Relaxed structures from a DFT study of Zn (P63/mmc)

They can include metastable forms and reference structures, such as a clean host or a free molecule. Learned potentials proposed many of the starting structures, and made any amorphous part.

A crystal (Zn2), relaxed in rev-vdW-DF2:
{"group": "P6_3/mmc", "cell": {"a": 2.643, "c": 4.94}, "sites": [["Zn", "2c", "1/3", "2/3", 0.25]]}

A crystal (Zn2), relaxed in r2SCAN+rVV10:
{"group": "P6_3/mmc", "cell": {"a": 2.611, "c": 4.782}, "sites": [["Zn", "2c", "1/3", "2/3", 0.25]]}

A crystal (Zn2), relaxed in optB88-vdW:
{"group": "P6_3/mmc", "cell": {"a": 2.614, "c": 5.306}, "sites": [["Zn", "2c", "1/3", "2/3", 0.25]]}

A crystal (Zn2), relaxed in RPBE:
{"group": "P6_3/mmc", "cell": {"a": 2.694, "c": 5.04}, "sites": [["Zn", "2c", "1/3", "2/3", 0.25]]}
